Relaxed structures from a DFT study of these cases:
- a layer of atomic O on the Rh(111) surface; 10.6 O atoms/nm²
- subsurface interstitial O under the Rh(111) surface
- inward diffusion of O at the Rh(111) surface
- outward diffusion of O at the Rh(111) surface
- the transition state for diffusion of O into the Rh(111) surface

They can include metastable forms, forms that only their symmetry keeps from distorting, and reference structures, such as a clean host or a free molecule. Many lattices were held, and may come from another functional. Learned potentials proposed many of the starting structures, and made any amorphous part.

A slab (6 O and 54 Rh atoms), relaxed in rev-vdW-DF2 with the first 18 atoms held:
60
Lattice="8.0755 0 0 -4.0377 6.9936 0 0 0 24.5" pbc="T T F"
Rh 1.346 0.777 5.5
Rh 4.038 0.777 5.5
Rh 6.73 0.777 5.5
Rh 0 3.108 5.5
Rh 2.692 3.108 5.5
Rh 5.384 3.108 5.5
Rh -1.346 5.439 5.5
Rh 1.346 5.439 5.5
Rh 4.038 5.439 5.5
Rh 0 0 7.698
Rh 2.692 0 7.698
Rh 5.384 0 7.698
Rh -1.346 2.331 7.698
Rh 1.346 2.331 7.698
Rh 4.038 2.331 7.698
Rh -2.692 4.662 7.698
Rh 0 4.662 7.698
Rh 2.692 4.662 7.698
Rh 4.039 3.886 9.849
Rh -0.002 1.554 9.876
Rh 2.699 1.558 9.877
Rh 5.38 1.558 9.875
Rh -1.35 3.886 9.88
Rh 1.346 3.891 9.882
Rh -2.693 6.21 9.872
Rh -0.001 6.218 9.876
Rh 2.687 6.217 9.877
Rh 1.339 0.778 12.052
Rh 4.034 0.772 12.113
Rh 6.73 0.78 12.082
Rh 0.005 3.103 12.081
Rh 2.697 3.115 12.057
Rh 5.373 3.115 12.069
Rh -1.35 5.445 12.096
Rh 1.348 5.439 12.106
Rh 4.027 5.437 12.05
Rh 6.618 2.386 14.242
Rh 4.046 6.814 14.248
Rh 2.703 0.001 14.283
Rh 4.056 2.32 14.271
Rh 1.513 2.411 14.27
Rh 5.393 4.644 14.296
Rh 0.001 4.669 14.254
Rh 2.686 4.663 14.332
Rh 1.341 6.99 14.294
O 0.045 1.529 15.164
Rh -1.403 3.919 16.507
Rh 4.047 3.903 16.462
Rh -2.673 6.183 16.515
Rh 0.003 6.21 16.544
Rh 1.319 3.841 16.595
Rh 2.771 6.237 16.64
Rh 2.692 1.544 16.676
Rh 5.343 1.58 16.659
Rh -0.039 1.592 17.103
O 4.015 2.527 17.847
O 1.377 5.424 17.759
O -1.407 6.894 17.828
O -0.131 3.357 17.931
O 6.569 0.695 17.997
